Relaxed crystal structures

Ru7Si8 (R3), relaxed in r2SCAN:
{"group": "R3", "cell": {"a": 6.561, "c": 16.162}, "sites": [["Ru", "3a", 0, 0, 0.56], ["Ru", "9b", 0.9091, 0.3144, 0.1507], ["Ru", "9b", 0.9139, 0.3254, 0.6495], ["Si", "3a", 0, 0, 0.1963], ["Si", "3a", 0, 0, 0.7073], ["Si", "9b", 0.0972, 0.7217, 0.1016], ["Si", "9b", 0.1104, 0.7139, 0.6035]]}

Ru7Si8 (Pm-3m), relaxed in r2SCAN:
{"group": "Pm-3m", "cell": {"a": 5.79}, "sites": [["Ru", "1b", 0.5, 0.5, 0.5], ["Ru", "3c", 0, 0.5, 0.5], ["Ru", "3d", 0.5, 0, 0], ["Si", "8g", 0.2457, 0.2457, 0.2457]]}

Ru7Si8 (P1), relaxed in r2SCAN:
{"group": "P1", "cell": {"a": 6.591, "b": 6.562, "c": 4.656, "alpha": 89.93, "beta": 89.58, "gamma": 89.91}, "sites": [["Ru", "1a", 0.62, 0.5, 0.12], ["Ru", "1a", 0.6293, 0.2454, 0.6194], ["Ru", "1a", 0.1418, 0.7522, 0.6103], ["Ru", "1a", 0.7506, 0.8688, 0.3773], ["Ru", "1a", 0.2546, 0.3564, 0.385], ["Ru", "1a", 0.5012, 0.888, 0.8948], ["Ru", "1a", -0.0005, 0.374, 0.8773], ["Si", "1a", 0.3876, -0.0052, 0.3913], ["Si", "1a", 0.9161, 0.4997, 0.4063], ["Si", "1a", 0.3346, 0.2282, 0.924], ["Si", "1a", 0.8458, 0.7519, 0.905], ["Si", "1a", 0.7572, 0.1577, 0.0883], ["Si", "1a", 0.2451, 0.6705, 0.1012], ["Si", "1a", 0.5001, 0.5908, 0.5961], ["Si", "1a", 0.0127, 0.0872, 0.5655]]}

Ru7Si8 (P1), relaxed in r2SCAN:
{"group": "P1", "cell": {"a": 4.649, "b": 4.639, "c": 9.336, "alpha": 89.79, "beta": 89.54, "gamma": 89.72}, "sites": [["Ru", "1a", 0.12, 0.12, 0.56], ["Ru", "1a", 0.3893, 0.9035, 0.3054], ["Ru", "1a", 0.3696, 0.8881, 0.814], ["Ru", "1a", 0.8838, 0.6265, 0.1954], ["Ru", "1a", 0.8835, 0.6176, 0.6917], ["Ru", "1a", 0.6178, 0.3879, 0.4425], ["Ru", "1a", 0.611, 0.394, 0.9481], ["Si", "1a", 0.3865, 0.4052, 0.1935], ["Si", "1a", 0.4069, 0.41, 0.7115], ["Si", "1a", 0.0941, 0.5984, 0.4524], ["Si", "1a", 0.0946, 0.5868, 0.9669], ["Si", "1a", 0.5732, 0.931, 0.0524], ["Si", "1a", 0.5928, 0.9115, 0.5453], ["Si", "1a", 0.9262, 0.1156, 0.2831], ["Si", "1a", 0.9028, 0.0925, 0.8033]]}
